Relaxed crystal structures

ZrZn3Al4 (P4/mmm), relaxed in r2SCAN:
{"group": "P4/mmm", "cell": {"a": 3.988, "c": 8.063}, "sites": [["Zr", "1a", 0, 0, 0], ["Zn", "1c", 0.5, 0.5, 0], ["Al", "4i", 0, 0.5, 0.2606], ["Zn", "1b", 0, 0, 0.5], ["Zn", "1d", 0.5, 0.5, 0.5]]}

ZrZnAl6 (P4/mmm), relaxed in r2SCAN:
{"group": "P4/mmm", "cell": {"a": 4.018, "c": 8.203}, "sites": [["Zr", "1a", 0, 0, 0], ["Zn", "1c", 0.5, 0.5, 0], ["Al", "4i", 0, 0.5, 0.2536], ["Al", "1b", 0, 0, 0.5], ["Al", "1d", 0.5, 0.5, 0.5]]}

Mg2Zr3Zn2 (I4/mmm), relaxed in r2SCAN:
{"group": "I4/mmm", "cell": {"a": 3.168, "c": 27.826}, "sites": [["Zr", "2a", 0, 0, 0], ["Zr", "4e", 0, 0, 0.1312], ["Zn", "4e", 0, 0, 0.4336], ["Mg", "4e", 0, 0, 0.2886]]}

ReZn5Al (Immm), relaxed in r2SCAN:
{"group": "Immm", "cell": {"a": 5.21, "b": 5.318, "c": 7.693}, "sites": [["Re", "2a", 0, 0, 0], ["Al", "2b", 0, 0.5, 0.5], ["Zn", "2d", 0.5, 0, 0.5], ["Zn", "8k", 0.25, 0.25, 0.25]]}

ZrZn2Al (P4/mmm), relaxed in PBEsol:
{"group": "P4/mmm", "cell": {"a": 4.002, "c": 4.046}, "sites": [["Zr", "1a", 0, 0, 0], ["Al", "1c", 0.5, 0.5, 0], ["Zn", "2e", 0, 0.5, 0.5]]}

Zr4Zn5Al9 (Cmmm), relaxed in r2SCAN:
{"group": "Cmmm", "cell": {"a": 4.063, "b": 36.476, "c": 4.046}, "sites": [["Zr", "4i", 0, 0.0554, 0], ["Zr", "4i", 0, 0.1658, 0], ["Zn", "4j", 0, 0.4451, 0.5], ["Zn", "4j", 0, 0.3348, 0.5], ["Zn", "2b", 0.5, 0, 0], ["Al", "2d", 0, 0, 0.5], ["Al", "4i", 0, 0.39, 0], ["Al", "4i", 0, 0.2781, 0], ["Al", "4j", 0, 0.1101, 0.5], ["Al", "4j", 0, 0.2229, 0.5]]}

Zr6Zn7Al13 (Cmmm), relaxed in r2SCAN:
{"group": "Cmmm", "cell": {"a": 4.075, "b": 52.505, "c": 4.052}, "sites": [["Zr", "4i", 0, 0.0385, 0], ["Zr", "4i", 0, 0.115, 0], ["Zr", "4i", 0, 0.1917, 0], ["Zn", "4j", 0, 0.462, 0.5], ["Zn", "4j", 0, 0.3849, 0.5], ["Zn", "4j", 0, 0.3086, 0.5], ["Zn", "2b", 0.5, 0, 0], ["Al", "2d", 0, 0, 0.5], ["Al", "4i", 0, 0.4236, 0], ["Al", "4i", 0, 0.3467, 0], ["Al", "4i", 0, 0.2694, 0], ["Al", "4j", 0, 0.0765, 0.5], ["Al", "4j", 0, 0.1532, 0.5], ["Al", "4j", 0, 0.2313, 0.5]]}

Ta2ReZn (Fm-3m), relaxed in PBEsol:
{"group": "Fm-3m", "cell": {"a": 6.335}, "sites": [["Ta", "8c", 0.25, 0.25, 0.25], ["Re", "4a", 0, 0, 0], ["Zn", "4b", 0.5, 0.5, 0.5]]}

Hf2ReZn (Fm-3m), relaxed in PBEsol:
{"group": "Fm-3m", "cell": {"a": 6.519}, "sites": [["Hf", "8c", 0.25, 0.25, 0.25], ["Re", "4a", 0, 0, 0], ["Zn", "4b", 0.5, 0.5, 0.5]]}

Hf6ReZn5 (Cmmm), relaxed in PBEsol:
{"group": "Cmmm", "cell": {"a": 4.615, "b": 13.813, "c": 6.516}, "sites": [["Hf", "4k", 0, 0, 0.2483], ["Hf", "8n", 0, 0.3352, 0.2474], ["Re", "2b", 0.5, 0, 0], ["Zn", "2c", 0.5, 0, 0.5], ["Zn", "4i", 0, 0.1654, 0], ["Zn", "4j", 0, 0.1695, 0.5]]}

Hf4ReZn3 (Pmmm), relaxed in PBEsol:
{"group": "Pmmm", "cell": {"a": 4.595, "b": 9.145, "c": 3.3}, "sites": [["Re", "1a", 0, 0, 0], ["Hf", "1d", 0.5, 0, 0.5], ["Zn", "2o", 0.5, 0.2499, 0], ["Hf", "2n", 0, 0.2425, 0.5], ["Zn", "1e", 0, 0.5, 0], ["Hf", "1h", 0.5, 0.5, 0.5]]}

Hf5ZrZn6 (Cmmm), relaxed in r2SCAN:
{"group": "Cmmm", "cell": {"a": 4.641, "b": 13.912, "c": 6.596}, "sites": [["Zn", "4k", 0, 0, 0.2515], ["Zn", "8n", 0, 0.3321, 0.2529], ["Zr", "2b", 0.5, 0, 0], ["Hf", "2c", 0.5, 0, 0.5], ["Hf", "4i", 0, 0.1672, 0], ["Hf", "4j", 0, 0.1654, 0.5]]}
